Relaxed structures from a DFT study of atomic H adsorbed on Mo(110) precovered with 4.6 CN per nm²

They can include metastable forms and reference structures, such as a clean host or a free molecule. Learned potentials proposed many of the starting structures, and made any amorphous part.

A slab (C8Mo100N8), relaxed in rev-vdW-DF2 with the first 50 atoms held:
116
Lattice="13.6343 0 0 -4.5448 12.8545 0 0 0 22.5" pbc="T T F"
Mo 0 0 6
Mo 2.727 0 6
Mo 5.454 0 6
Mo 8.181 0 6
Mo 10.907 0 6
Mo -0.909 2.571 6
Mo 1.818 2.571 6
Mo 4.545 2.571 6
Mo 7.272 2.571 6
Mo 9.998 2.571 6
Mo -1.818 5.142 6
Mo 0.909 5.142 6
Mo 3.636 5.142 6
Mo 6.363 5.142 6
Mo 9.089 5.142 6
Mo -2.727 7.713 6
Mo 0 7.713 6
Mo 2.727 7.713 6
Mo 5.454 7.713 6
Mo 8.181 7.713 6
Mo -3.636 10.284 6
Mo -0.909 10.284 6
Mo 1.818 10.284 6
Mo 4.545 10.284 6
Mo 7.272 10.284 6
Mo 0.909 1.286 8.226
Mo 3.636 1.286 8.226
Mo 6.363 1.286 8.226
Mo 9.089 1.286 8.226
Mo 11.816 1.286 8.226
Mo 0 3.856 8.226
Mo 2.727 3.856 8.226
Mo 5.454 3.856 8.226
Mo 8.181 3.856 8.226
Mo 10.907 3.856 8.226
Mo -0.909 6.427 8.226
Mo 1.818 6.427 8.226
Mo 4.545 6.427 8.226
Mo 7.272 6.427 8.226
Mo 9.999 6.427 8.226
Mo -1.818 8.998 8.226
Mo 0.909 8.998 8.226
Mo 3.636 8.998 8.226
Mo 6.363 8.998 8.226
Mo 9.089 8.998 8.226
Mo -2.727 11.569 8.226
Mo 0 11.569 8.226
Mo 2.727 11.569 8.226
Mo 5.454 11.569 8.226
Mo 8.181 11.569 8.226
Mo 0.012 0.008 10.429
Mo 8.178 0.002 10.401
Mo 4.544 2.571 10.387
Mo 10.012 2.608 10.426
Mo 12.709 2.551 10.424
Mo 2.741 7.735 10.424
Mo 5.45 7.699 10.429
Mo 1.787 10.258 10.426
Mo 5.456 -0.001 10.543
Mo 10.886 0.011 10.513
Mo 1.82 2.568 10.475
Mo 7.273 2.569 10.543
Mo 0.915 5.137 10.462
Mo 3.639 5.141 10.475
Mo 6.372 5.142 10.466
Mo 9.075 5.122 10.451
Mo -1.798 5.173 10.454
Mo -0.022 7.683 10.454
Mo 8.19 7.738 10.464
Mo 10.904 7.715 10.471
Mo -0.895 10.303 10.451
Mo 4.528 10.3 10.513
Mo 7.256 10.295 10.485
Mo 9.978 10.267 10.464
Mo -1.815 12.846 10.466
Mo 0.855 1.274 12.642
Mo 9.055 1.268 12.601
Mo 11.878 1.269 12.643
Mo 3.631 1.355 12.626
Mo 0.007 3.811 12.589
Mo 5.387 3.837 12.626
Mo 10.934 3.841 12.553
Mo 1.863 6.436 12.589
Mo 9.955 6.396 12.599
Mo 4.538 6.482 12.642
Mo 7.28 6.454 12.584
Mo 3.671 8.946 12.643
Mo -1.803 9.05 12.599
Mo 0.933 8.978 12.553
Mo 6.312 9.001 12.627
Mo -2.749 11.552 12.584
Mo 2.732 11.608 12.601
Mo 8.161 11.616 12.627
Mo 6.273 1.349 12.719
Mo 2.747 3.842 12.657
Mo -0.897 6.419 12.778
Mo 9.069 9.013 12.777
Mo 5.421 11.592 12.817
Mo 8.208 3.914 12.883
Mo -0.045 11.524 12.883
C 7.571 0.431 14.04
N 10.602 2.166 14.038
C 9.57 2.927 14.024
C 6.793 4.834 14.015
C 0.444 5.471 13.981
C 10.387 8.081 13.989
N 2.401 9.85 14.038
C 1.339 10.569 14.024
C 6.741 10.659 14.042
C -1.384 12.552 14.015
N 2.122 0.453 14.077
N 1.492 4.73 14.076
N 5.734 5.561 14.077
N -2.202 7.342 14.066
N 7.783 9.922 14.113
N 4.07 12.548 14.135

A slab (C8Mo100N8), relaxed in rev-vdW-DF2 with the first 50 atoms held:
116
Lattice="13.6343 0 0 -4.5448 12.8545 0 0 0 22.5" pbc="T T F"
Mo 0 0 6
Mo 2.727 0 6
Mo 5.454 0 6
Mo 8.181 0 6
Mo 10.907 0 6
Mo -0.909 2.571 6
Mo 1.818 2.571 6
Mo 4.545 2.571 6
Mo 7.272 2.571 6
Mo 9.998 2.571 6
Mo -1.818 5.142 6
Mo 0.909 5.142 6
Mo 3.636 5.142 6
Mo 6.363 5.142 6
Mo 9.089 5.142 6
Mo -2.727 7.713 6
Mo 0 7.713 6
Mo 2.727 7.713 6
Mo 5.454 7.713 6
Mo 8.181 7.713 6
Mo -3.636 10.284 6
Mo -0.909 10.284 6
Mo 1.818 10.284 6
Mo 4.545 10.284 6
Mo 7.272 10.284 6
Mo 0.909 1.286 8.226
Mo 3.636 1.286 8.226
Mo 6.363 1.286 8.226
Mo 9.089 1.286 8.226
Mo 11.816 1.286 8.226
Mo 0 3.856 8.226
Mo 2.727 3.856 8.226
Mo 5.454 3.856 8.226
Mo 8.181 3.856 8.226
Mo 10.907 3.856 8.226
Mo -0.909 6.427 8.226
Mo 1.818 6.427 8.226
Mo 4.545 6.427 8.226
Mo 7.272 6.427 8.226
Mo 9.999 6.427 8.226
Mo -1.818 8.998 8.226
Mo 0.909 8.998 8.226
Mo 3.636 8.998 8.226
Mo 6.363 8.998 8.226
Mo 9.089 8.998 8.226
Mo -2.727 11.569 8.226
Mo 0 11.569 8.226
Mo 2.727 11.569 8.226
Mo 5.454 11.569 8.226
Mo 8.181 11.569 8.226
Mo 0.015 0.009 10.426
Mo 8.178 0.003 10.394
Mo 4.549 2.568 10.388
Mo 10.013 2.608 10.423
Mo 12.71 2.552 10.428
Mo 2.74 7.733 10.428
Mo 5.45 7.696 10.426
Mo 1.788 10.258 10.424
Mo 10.893 0.007 10.511
Mo 1.825 2.566 10.475
Mo 7.277 2.565 10.545
Mo 0.917 5.136 10.467
Mo 3.643 5.137 10.474
Mo 6.375 5.142 10.467
Mo 9.076 5.123 10.455
Mo -1.792 5.169 10.451
Mo -2.725 7.711 10.475
Mo -0.017 7.679 10.452
Mo 8.198 7.735 10.466
Mo -0.896 10.302 10.455
Mo 4.533 10.296 10.511
Mo 7.263 10.29 10.478
Mo 9.984 10.26 10.465
Mo -1.815 12.843 10.467
Mo 0.916 12.85 10.546
Mo 0.855 1.274 12.64
Mo 9.071 1.254 12.592
Mo 11.882 1.293 12.638
Mo 3.641 1.351 12.627
Mo 0.024 3.808 12.598
Mo 5.394 3.829 12.627
Mo 10.938 3.867 12.555
Mo 1.873 6.423 12.598
Mo 9.985 6.38 12.607
Mo 4.537 6.481 12.639
Mo 7.269 6.472 12.586
Mo 3.651 8.935 12.638
Mo -1.778 9.027 12.607
Mo 0.91 8.966 12.556
Mo 6.325 8.995 12.622
Mo -2.771 11.557 12.587
Mo 2.749 11.594 12.594
Mo 8.171 11.604 12.621
Mo 6.288 1.337 12.725
Mo 2.762 3.831 12.653
Mo 5.444 11.576 12.749
Mo -0.876 6.405 12.837
Mo 9.089 8.999 12.781
Mo 8.206 3.914 12.873
Mo -0.047 11.526 12.875
C 7.601 0.409 14.034
N 10.603 2.169 14.035
C 9.57 2.929 14.011
C 6.801 4.835 14.012
C 0.479 5.447 14.008
C -2.209 7.347 14.008
N 2.399 9.85 14.035
C 7.778 9.925 14.016
C 1.337 10.569 14.011
C -1.385 12.544 14.013
N 2.126 0.451 14.068
N 1.525 4.706 14.089
N 5.738 5.557 14.067
N 10.383 8.085 14.091
N 6.736 10.662 14.122
N 4.102 12.526 14.122

A slab (C8Mo100N8), relaxed in rev-vdW-DF2 with the first 50 atoms held:
116
Lattice="13.6343 0 0 -4.5448 12.8545 0 0 0 22.5" pbc="T T F"
Mo 0 0 6
Mo 2.727 0 6
Mo 5.454 0 6
Mo 8.181 0 6
Mo 10.907 0 6
Mo -0.909 2.571 6
Mo 1.818 2.571 6
Mo 4.545 2.571 6
Mo 7.272 2.571 6
Mo 9.998 2.571 6
Mo -1.818 5.142 6
Mo 0.909 5.142 6
Mo 3.636 5.142 6
Mo 6.363 5.142 6
Mo 9.089 5.142 6
Mo -2.727 7.713 6
Mo 0 7.713 6
Mo 2.727 7.713 6
Mo 5.454 7.713 6
Mo 8.181 7.713 6
Mo -3.636 10.284 6
Mo -0.909 10.284 6
Mo 1.818 10.284 6
Mo 4.545 10.284 6
Mo 7.272 10.284 6
Mo 0.909 1.286 8.226
Mo 3.636 1.286 8.226
Mo 6.363 1.286 8.226
Mo 9.089 1.286 8.226
Mo 11.816 1.286 8.226
Mo 0 3.856 8.226
Mo 2.727 3.856 8.226
Mo 5.454 3.856 8.226
Mo 8.181 3.856 8.226
Mo 10.907 3.856 8.226
Mo -0.909 6.427 8.226
Mo 1.818 6.427 8.226
Mo 4.545 6.427 8.226
Mo 7.272 6.427 8.226
Mo 9.999 6.427 8.226
Mo -1.818 8.998 8.226
Mo 0.909 8.998 8.226
Mo 3.636 8.998 8.226
Mo 6.363 8.998 8.226
Mo 9.089 8.998 8.226
Mo -2.727 11.569 8.226
Mo 0 11.569 8.226
Mo 2.727 11.569 8.226
Mo 5.454 11.569 8.226
Mo 8.181 11.569 8.226
Mo 0.014 0.021 10.431
Mo 8.179 0.001 10.39
Mo 4.542 2.571 10.395
Mo 12.72 2.564 10.424
Mo 6.393 5.166 10.421
Mo 2.733 7.728 10.428
Mo 5.442 7.691 10.43
Mo -1.832 12.82 10.425
Mo 5.451 0.008 10.541
Mo 10.899 0.007 10.481
Mo 1.829 2.57 10.514
Mo 7.266 2.567 10.534
Mo 10 2.579 10.471
Mo 0.916 5.142 10.478
Mo 3.644 5.134 10.516
Mo 9.084 5.116 10.459
Mo -1.808 5.165 10.463
Mo -0.019 7.692 10.463
Mo 10.9 7.716 10.47
Mo 8.189 7.751 10.452
Mo -0.892 10.302 10.45
Mo 1.806 10.28 10.468
Mo 4.532 10.285 10.476
Mo 7.258 10.293 10.473
Mo 9.967 10.263 10.455
Mo 7.28 6.432 12.546
Mo 9.066 1.23 12.641
Mo 3.647 1.31 12.587
Mo -0.02 3.831 12.618
Mo 5.442 3.823 12.577
Mo 10.961 3.855 12.598
Mo 1.842 6.442 12.624
Mo 9.947 6.428 12.6
Mo 3.666 8.942 12.639
Mo 0.921 8.953 12.586
Mo 6.297 9.008 12.616
Mo -1.816 9.061 12.598
Mo -2.731 11.568 12.554
Mo 2.77 11.609 12.63
Mo 8.166 11.62 12.617
Mo 6.393 1.243 12.694
Mo 0.871 1.283 12.653
Mo 11.894 1.272 12.665
Mo 4.538 6.472 12.65
Mo 5.388 11.625 12.679
Mo 2.716 3.869 12.807
Mo 8.235 3.888 12.82
Mo -0.935 6.441 12.775
Mo 9.042 9.027 12.783
Mo -0.017 11.507 12.881
C 10.592 2.138 13.991
C 6.86 4.829 13.995
C 0.368 5.52 14.011
N 5.809 5.564 14.041
C 10.369 8.108 13.993
C 1.388 10.584 14.021
C 6.666 10.712 14.006
C -1.373 12.501 14.021
N 2.129 0.391 14.062
N 5.108 2.176 14.085
C 4.061 2.917 14.051
N 9.546 2.883 14.069
N 1.406 4.782 14.132
N -2.223 7.37 14.093
N 2.449 9.86 14.056
N 7.714 9.971 14.068

A slab (C8Mo100N8), relaxed in rev-vdW-DF2 with the first 50 atoms held:
116
Lattice="13.6343 0 0 -4.5448 12.8545 0 0 0 22.5" pbc="T T F"
Mo 0 0 6
Mo 2.727 0 6
Mo 5.454 0 6
Mo 8.181 0 6
Mo 10.907 0 6
Mo -0.909 2.571 6
Mo 1.818 2.571 6
Mo 4.545 2.571 6
Mo 7.272 2.571 6
Mo 9.998 2.571 6
Mo -1.818 5.142 6
Mo 0.909 5.142 6
Mo 3.636 5.142 6
Mo 6.363 5.142 6
Mo 9.089 5.142 6
Mo -2.727 7.713 6
Mo 0 7.713 6
Mo 2.727 7.713 6
Mo 5.454 7.713 6
Mo 8.181 7.713 6
Mo -3.636 10.284 6
Mo -0.909 10.284 6
Mo 1.818 10.284 6
Mo 4.545 10.284 6
Mo 7.272 10.284 6
Mo 0.909 1.286 8.226
Mo 3.636 1.286 8.226
Mo 6.363 1.286 8.226
Mo 9.089 1.286 8.226
Mo 11.816 1.286 8.226
Mo 0 3.856 8.226
Mo 2.727 3.856 8.226
Mo 5.454 3.856 8.226
Mo 8.181 3.856 8.226
Mo 10.907 3.856 8.226
Mo -0.909 6.427 8.226
Mo 1.818 6.427 8.226
Mo 4.545 6.427 8.226
Mo 7.272 6.427 8.226
Mo 9.999 6.427 8.226
Mo -1.818 8.998 8.226
Mo 0.909 8.998 8.226
Mo 3.636 8.998 8.226
Mo 6.363 8.998 8.226
Mo 9.089 8.998 8.226
Mo -2.727 11.569 8.226
Mo 0 11.569 8.226
Mo 2.727 11.569 8.226
Mo 5.454 11.569 8.226
Mo 8.181 11.569 8.226
Mo 2.757 0.029 10.423
Mo 1.805 2.549 10.431
Mo -0.905 2.586 10.428
Mo 4.56 2.607 10.45
Mo 0 7.716 10.387
Mo 5.463 7.731 10.427
Mo 8.16 7.679 10.43
Mo -3.634 10.284 10.396
Mo 4.541 10.274 10.423
Mo 8.195 0.018 10.463
Mo 9.986 2.545 10.462
Mo 7.268 2.574 10.469
Mo 0.903 5.143 10.475
Mo 3.629 5.144 10.468
Mo 6.337 5.116 10.451
Mo 11.805 5.139 10.465
Mo 9.099 5.168 10.456
Mo 2.721 7.709 10.478
Mo 10.9 7.717 10.533
Mo -0.911 10.285 10.537
Mo 1.822 10.292 10.476
Mo 7.296 10.282 10.517
Mo -4.527 12.84 10.517
Mo 0.9 12.832 10.459
Mo 6.379 12.847 10.477
Mo 0.879 1.341 12.643
Mo 3.648 1.317 12.551
Mo 6.344 1.27 12.598
Mo 11.855 1.289 12.619
Mo 0.001 3.807 12.644
Mo 10.902 3.836 12.581
Mo 2.676 3.866 12.601
Mo 8.201 3.874 12.596
Mo 7.238 6.422 12.564
Mo -0.855 6.459 12.623
Mo 4.55 6.464 12.6
Mo 0.905 8.92 12.643
Mo 9.117 9.019 12.597
Mo -2.731 11.516 12.591
Mo 5.443 11.543 12.617
Mo 2.756 11.571 12.605
Mo 9.092 1.278 12.709
Mo 1.787 6.458 12.652
Mo -1.745 8.934 12.709
Mo 3.699 9 12.67
Mo 6.3 9.017 12.674
Mo 9.969 6.386 12.822
Mo 0.046 11.601 12.814
Mo 8.203 11.55 12.829
Mo 5.434 3.862 12.856
N 2.168 0.428 14.012
C 6.784 2.921 14.02
C 4.074 4.835 14.01
C 11.363 5.468 14
C 7.586 8.103 13.992
C -3.034 9.853 14.045
C 2.4 9.854 14.009
C 6.867 12.494 14.031
C -1.319 12.556 13.991
N 10.369 0.377 14.102
N 7.825 2.182 14.11
N -1.212 4.739 14.068
N 3.026 5.578 14.083
N 8.624 7.355 14.07
N 1.35 10.593 14.069
N 9.563 10.6 14.136

A slab (C8HMo100N8), relaxed in rev-vdW-DF2 with the first 50 atoms held:
117
Lattice="13.6343 0 0 -4.5448 12.8545 0 0 0 22.5" pbc="T T F"
Mo 0 0 6
Mo 2.727 0 6
Mo 5.454 0 6
Mo 8.181 0 6
Mo 10.907 0 6
Mo -0.909 2.571 6
Mo 1.818 2.571 6
Mo 4.545 2.571 6
Mo 7.272 2.571 6
Mo 9.998 2.571 6
Mo -1.818 5.142 6
Mo 0.909 5.142 6
Mo 3.636 5.142 6
Mo 6.363 5.142 6
Mo 9.089 5.142 6
Mo -2.727 7.713 6
Mo 0 7.713 6
Mo 2.727 7.713 6
Mo 5.454 7.713 6
Mo 8.181 7.713 6
Mo -3.636 10.284 6
Mo -0.909 10.284 6
Mo 1.818 10.284 6
Mo 4.545 10.284 6
Mo 7.272 10.284 6
Mo 0.909 1.286 8.226
Mo 3.636 1.286 8.226
Mo 6.363 1.286 8.226
Mo 9.089 1.286 8.226
Mo 11.816 1.286 8.226
Mo 0 3.856 8.226
Mo 2.727 3.856 8.226
Mo 5.454 3.856 8.226
Mo 8.181 3.856 8.226
Mo 10.907 3.856 8.226
Mo -0.909 6.427 8.226
Mo 1.818 6.427 8.226
Mo 4.545 6.427 8.226
Mo 7.272 6.427 8.226
Mo 9.999 6.427 8.226
Mo -1.818 8.998 8.226
Mo 0.909 8.998 8.226
Mo 3.636 8.998 8.226
Mo 6.363 8.998 8.226
Mo 9.089 8.998 8.226
Mo -2.727 11.569 8.226
Mo 0 11.569 8.226
Mo 2.727 11.569 8.226
Mo 5.454 11.569 8.226
Mo 8.181 11.569 8.226
Mo 8.197 0.017 10.424
Mo 7.237 2.542 10.43
Mo 4.543 2.591 10.439
Mo 10.014 2.606 10.45
Mo 0.929 5.147 10.438
Mo 3.632 5.14 10.445
Mo 9.072 5.123 10.419
Mo -2.712 7.738 10.422
Mo -0.018 7.675 10.419
Mo 5.463 7.725 10.386
Mo -0.881 10.313 10.444
Mo 1.805 10.255 10.43
Mo 6.345 12.841 10.448
Mo 0.01 0.014 10.459
Mo 2.732 0 10.48
Mo 1.795 2.545 10.462
Mo -0.91 2.576 10.479
Mo 11.806 5.148 10.52
Mo 6.354 5.16 10.496
Mo 2.745 7.71 10.479
Mo 8.19 7.71 10.521
Mo 4.542 10.292 10.526
Mo 7.276 10.291 10.487
Mo 9.987 10.266 10.452
Mo 0.914 12.844 10.518
Mo 9.073 1.293 12.546
Mo -1.782 8.987 12.538
Mo 11.795 1.241 12.602
Mo 3.669 1.305 12.634
Mo 2.698 3.81 12.574
Mo -0.025 3.892 12.642
Mo 8.161 3.865 12.592
Mo 1.777 6.414 12.643
Mo 9.993 6.411 12.581
Mo 4.581 6.485 12.61
Mo 6.329 8.947 12.644
Mo 0.949 8.954 12.566
Mo -2.739 11.54 12.606
Mo 2.72 11.593 12.591
Mo 8.212 11.613 12.609
Mo 6.35 1.314 12.679
Mo 5.433 3.82 12.696
Mo -0.842 6.422 12.658
Mo 7.23 6.454 12.669
Mo 3.693 8.992 12.668
Mo 0.918 1.301 12.837
Mo 10.856 3.808 12.79
Mo 9.145 9.043 12.789
Mo -0.021 11.5 12.786
Mo 5.487 11.617 12.851
H 6.737 2.996 13.771
C 2.227 0.346 14.027
C -0.421 2.202 14.033
C 4.136 4.791 13.959
C 9.535 4.789 14.033
N 3.092 5.545 14.015
N -2.117 7.325 14.05
C 10.477 8.072 14.002
C 1.334 10.572 14.015
C 6.779 10.63 14.031
C 4.133 12.563 14.041
N 7.619 0.419 14.099
N 12.169 2.93 14.13
N 8.502 5.546 14.076
N 2.383 9.841 14.07
N 7.811 9.883 14.115
N -1.278 12.461 14.112

A slab (C8HMo100N8), relaxed in rev-vdW-DF2 with the first 50 atoms held:
117
Lattice="13.6343 0 0 -4.5448 12.8545 0 0 0 22.5" pbc="T T F"
Mo 0 0 6
Mo 2.727 0 6
Mo 5.454 0 6
Mo 8.181 0 6
Mo 10.907 0 6
Mo -0.909 2.571 6
Mo 1.818 2.571 6
Mo 4.545 2.571 6
Mo 7.272 2.571 6
Mo 9.998 2.571 6
Mo -1.818 5.142 6
Mo 0.909 5.142 6
Mo 3.636 5.142 6
Mo 6.363 5.142 6
Mo 9.089 5.142 6
Mo -2.727 7.713 6
Mo 0 7.713 6
Mo 2.727 7.713 6
Mo 5.454 7.713 6
Mo 8.181 7.713 6
Mo -3.636 10.284 6
Mo -0.909 10.284 6
Mo 1.818 10.284 6
Mo 4.545 10.284 6
Mo 7.272 10.284 6
Mo 0.909 1.286 8.226
Mo 3.636 1.286 8.226
Mo 6.363 1.286 8.226
Mo 9.089 1.286 8.226
Mo 11.816 1.286 8.226
Mo 0 3.856 8.226
Mo 2.727 3.856 8.226
Mo 5.454 3.856 8.226
Mo 8.181 3.856 8.226
Mo 10.907 3.856 8.226
Mo -0.909 6.427 8.226
Mo 1.818 6.427 8.226
Mo 4.545 6.427 8.226
Mo 7.272 6.427 8.226
Mo 9.999 6.427 8.226
Mo -1.818 8.998 8.226
Mo 0.909 8.998 8.226
Mo 3.636 8.998 8.226
Mo 6.363 8.998 8.226
Mo 9.089 8.998 8.226
Mo -2.727 11.569 8.226
Mo 0 11.569 8.226
Mo 2.727 11.569 8.226
Mo 5.454 11.569 8.226
Mo 8.181 11.569 8.226
Mo 2.742 0.022 10.423
Mo 1.788 2.543 10.422
Mo 3.633 5.143 10.391
Mo 9.108 5.153 10.431
Mo 0.002 7.708 10.387
Mo 5.465 7.748 10.421
Mo 8.162 7.694 10.435
Mo 0.906 12.838 10.424
Mo 9.073 12.82 10.45
Mo 8.198 0.024 10.466
Mo 9.988 2.548 10.464
Mo -0.896 2.588 10.454
Mo 4.536 2.583 10.511
Mo 7.264 2.579 10.477
Mo -1.811 5.13 10.469
Mo 0.917 5.138 10.544
Mo 6.343 5.146 10.507
Mo -2.722 7.707 10.482
Mo 2.731 7.708 10.546
Mo -3.625 10.284 10.458
Mo -0.904 10.278 10.472
Mo 1.827 10.285 10.466
Mo 4.531 10.264 10.455
Mo 7.298 10.31 10.455
Mo 6.364 12.852 10.475
Mo 0.914 1.247 12.553
Mo 3.652 1.219 12.636
Mo 6.326 1.285 12.62
Mo 11.859 1.308 12.604
Mo 10.862 3.847 12.598
Mo 2.756 3.884 12.59
Mo 8.181 3.888 12.617
Mo 4.53 6.404 12.595
Mo 9.964 6.399 12.643
Mo -0.903 6.487 12.632
Mo 0.841 8.969 12.628
Mo 6.365 9.018 12.556
Mo 9.091 8.96 12.618
Mo 5.44 11.525 12.608
Mo -2.68 11.553 12.587
Mo -0.012 11.627 12.637
Mo 2.719 11.616 12.585
Mo 5.449 3.87 12.747
Mo 7.309 6.446 12.655
Mo 1.743 6.479 12.723
Mo -1.784 8.967 12.652
Mo 9.09 1.285 12.783
Mo 8.212 11.547 12.841
Mo -0.037 3.805 12.865
Mo 3.637 9.062 12.869
H 8.767 7.327 13.779
N 2.403 2.133 14.033
C 7.778 2.214 14.014
C 1.343 2.852 14.008
C -1.358 4.814 14.022
C 3.057 5.553 14.032
N 6.015 7.315 14.049
C 4.995 8.088 14.02
C 2.24 9.985 14.016
C 9.577 10.596 14.019
C 6.878 12.495 14.009
N 10.38 0.377 14.1
N 6.737 2.954 14.118
N 4.102 4.815 14.119
N 11.244 5.57 14.079
N -3.003 9.868 14.09
N 1.179 10.706 14.071

A slab (C8HMo100N8), relaxed in rev-vdW-DF2 with the first 50 atoms held:
117
Lattice="13.6343 0 0 -4.5448 12.8545 0 0 0 22.5" pbc="T T F"
Mo 0 0 6
Mo 2.727 0 6
Mo 5.454 0 6
Mo 8.181 0 6
Mo 10.907 0 6
Mo -0.909 2.571 6
Mo 1.818 2.571 6
Mo 4.545 2.571 6
Mo 7.272 2.571 6
Mo 9.998 2.571 6
Mo -1.818 5.142 6
Mo 0.909 5.142 6
Mo 3.636 5.142 6
Mo 6.363 5.142 6
Mo 9.089 5.142 6
Mo -2.727 7.713 6
Mo 0 7.713 6
Mo 2.727 7.713 6
Mo 5.454 7.713 6
Mo 8.181 7.713 6
Mo -3.636 10.284 6
Mo -0.909 10.284 6
Mo 1.818 10.284 6
Mo 4.545 10.284 6
Mo 7.272 10.284 6
Mo 0.909 1.286 8.226
Mo 3.636 1.286 8.226
Mo 6.363 1.286 8.226
Mo 9.089 1.286 8.226
Mo 11.816 1.286 8.226
Mo 0 3.856 8.226
Mo 2.727 3.856 8.226
Mo 5.454 3.856 8.226
Mo 8.181 3.856 8.226
Mo 10.907 3.856 8.226
Mo -0.909 6.427 8.226
Mo 1.818 6.427 8.226
Mo 4.545 6.427 8.226
Mo 7.272 6.427 8.226
Mo 9.999 6.427 8.226
Mo -1.818 8.998 8.226
Mo 0.909 8.998 8.226
Mo 3.636 8.998 8.226
Mo 6.363 8.998 8.226
Mo 9.089 8.998 8.226
Mo -2.727 11.569 8.226
Mo 0 11.569 8.226
Mo 2.727 11.569 8.226
Mo 5.454 11.569 8.226
Mo 8.181 11.569 8.226
Mo 8.211 0.022 10.42
Mo 7.259 2.547 10.431
Mo 4.548 2.591 10.435
Mo -2.711 7.736 10.419
Mo -0.016 7.675 10.422
Mo 5.452 7.71 10.387
Mo 1.822 10.28 10.392
Mo 9.984 10.277 10.427
Mo 0.021 0.021 10.463
Mo -0.906 2.567 10.476
Mo 1.804 2.551 10.462
Mo 10.019 2.601 10.457
Mo 3.623 5.145 10.467
Mo 6.357 5.142 10.483
Mo 11.793 5.112 10.452
Mo 0.922 5.159 10.454
Mo 9.087 5.152 10.453
Mo 2.724 7.716 10.543
Mo 8.176 7.716 10.473
Mo -0.892 10.278 10.51
Mo 4.543 10.284 10.546
Mo 7.269 10.291 10.464
Mo -1.806 12.85 10.482
Mo 0.921 12.836 10.506
Mo 6.35 12.833 10.456
Mo -0.944 6.441 12.55
Mo 11.797 1.247 12.607
Mo 3.674 1.285 12.626
Mo 9.088 1.284 12.553
Mo 2.715 3.805 12.597
Mo 5.439 3.812 12.642
Mo 8.154 3.832 12.611
Mo 0.022 3.893 12.603
Mo 4.602 6.449 12.63
Mo 9.981 6.464 12.581
Mo 6.362 8.923 12.627
Mo -1.885 8.996 12.637
Mo 0.929 9.033 12.593
Mo 9.15 9.008 12.636
Mo -2.702 11.531 12.629
Mo 2.712 11.544 12.597
Mo 8.225 11.597 12.583
Mo 6.364 1.323 12.657
Mo 7.243 6.441 12.652
Mo 3.714 8.941 12.72
Mo 0.025 11.562 12.746
Mo 0.917 1.279 12.844
Mo 10.886 3.87 12.777
Mo 1.78 6.378 12.867
Mo 5.508 11.591 12.871
H 6.718 2.999 13.774
C 2.244 0.343 14.038
C -0.41 2.223 14.018
C 9.551 4.829 13.997
C 3.172 5.461 14.015
C 0.425 7.362 14.016
N -0.605 8.124 14.039
C 2.406 9.869 14.032
C 6.853 10.585 14.009
C 4.139 12.544 14.027
N 7.614 0.391 14.054
N 12.184 2.961 14.094
N 4.228 4.739 14.075
N 8.512 5.581 14.076
N 7.887 9.826 14.068
N 1.363 10.608 14.123
N -1.257 12.463 14.131

A slab (C8HMo100N8), relaxed in rev-vdW-DF2 with the first 50 atoms held:
117
Lattice="13.6343 0 0 -4.5448 12.8545 0 0 0 22.5" pbc="T T F"
Mo 0 0 6
Mo 2.727 0 6
Mo 5.454 0 6
Mo 8.181 0 6
Mo 10.907 0 6
Mo -0.909 2.571 6
Mo 1.818 2.571 6
Mo 4.545 2.571 6
Mo 7.272 2.571 6
Mo 9.998 2.571 6
Mo -1.818 5.142 6
Mo 0.909 5.142 6
Mo 3.636 5.142 6
Mo 6.363 5.142 6
Mo 9.089 5.142 6
Mo -2.727 7.713 6
Mo 0 7.713 6
Mo 2.727 7.713 6
Mo 5.454 7.713 6
Mo 8.181 7.713 6
Mo -3.636 10.284 6
Mo -0.909 10.284 6
Mo 1.818 10.284 6
Mo 4.545 10.284 6
Mo 7.272 10.284 6
Mo 0.909 1.286 8.226
Mo 3.636 1.286 8.226
Mo 6.363 1.286 8.226
Mo 9.089 1.286 8.226
Mo 11.816 1.286 8.226
Mo 0 3.856 8.226
Mo 2.727 3.856 8.226
Mo 5.454 3.856 8.226
Mo 8.181 3.856 8.226
Mo 10.907 3.856 8.226
Mo -0.909 6.427 8.226
Mo 1.818 6.427 8.226
Mo 4.545 6.427 8.226
Mo 7.272 6.427 8.226
Mo 9.999 6.427 8.226
Mo -1.818 8.998 8.226
Mo 0.909 8.998 8.226
Mo 3.636 8.998 8.226
Mo 6.363 8.998 8.226
Mo 9.089 8.998 8.226
Mo -2.727 11.569 8.226
Mo 0 11.569 8.226
Mo 2.727 11.569 8.226
Mo 5.454 11.569 8.226
Mo 8.181 11.569 8.226
Mo 5.46 0.024 10.421
Mo 10.922 0.019 10.448
Mo 1.813 2.554 10.385
Mo 7.289 2.614 10.429
Mo 9.988 2.551 10.422
Mo 3.64 5.144 10.445
Mo 6.346 5.134 10.437
Mo -1.797 5.165 10.431
Mo 0.03 7.739 10.42
Mo 2.731 7.69 10.43
Mo 10.891 7.676 10.444
Mo -0.926 10.26 10.423
Mo 3.605 12.831 10.448
Mo 4.531 2.575 10.496
Mo 12.721 2.571 10.522
Mo 0.92 5.122 10.479
Mo 9.105 5.138 10.522
Mo 5.475 7.741 10.463
Mo 8.185 7.704 10.48
Mo -3.618 10.291 10.45
Mo 1.808 10.293 10.517
Mo 4.539 10.286 10.475
Mo 7.266 10.266 10.463
Mo -1.809 12.839 10.536
Mo 9.09 12.842 10.488
Mo 9.1 1.3 12.538
Mo -1.797 8.952 12.548
Mo 0.942 1.331 12.65
Mo 6.342 1.292 12.583
Mo 2.689 3.806 12.611
Mo 10.907 3.844 12.592
Mo -0.848 6.395 12.57
Mo 7.269 6.386 12.629
Mo 1.825 6.464 12.643
Mo 4.564 6.456 12.573
Mo 0.944 8.918 12.646
Mo 3.597 9.002 12.631
Mo 9.127 9.039 12.609
Mo 8.165 11.537 12.613
Mo 0.028 11.578 12.6
Mo 5.467 11.604 12.595
Mo 3.568 1.323 12.708
Mo 0.033 3.817 12.664
Mo 5.495 3.878 12.702
Mo 8.165 3.87 12.684
Mo 2.749 11.64 12.739
Mo 11.792 1.229 12.797
Mo 10.066 6.469 12.843
Mo 6.352 8.992 12.784
Mo -2.739 11.493 12.851
H 6.711 2.921 13.769
C 4.892 0.417 14.024
C 10.466 2.185 14.032
C 4.143 4.78 13.964
N 3.082 5.509 14.027
C 11.405 5.487 14.027
C 8.707 7.362 14.024
N -0.306 9.825 14.048
C 5.053 9.941 14.012
C -1.366 10.542 14.017
C -4.025 12.489 14.033
N 13.126 0.384 14.132
N 9.439 2.943 14.086
N -1.194 4.74 14.091
N 7.654 8.087 14.086
N 4.011 10.681 14.105
N 1.399 12.546 14.115
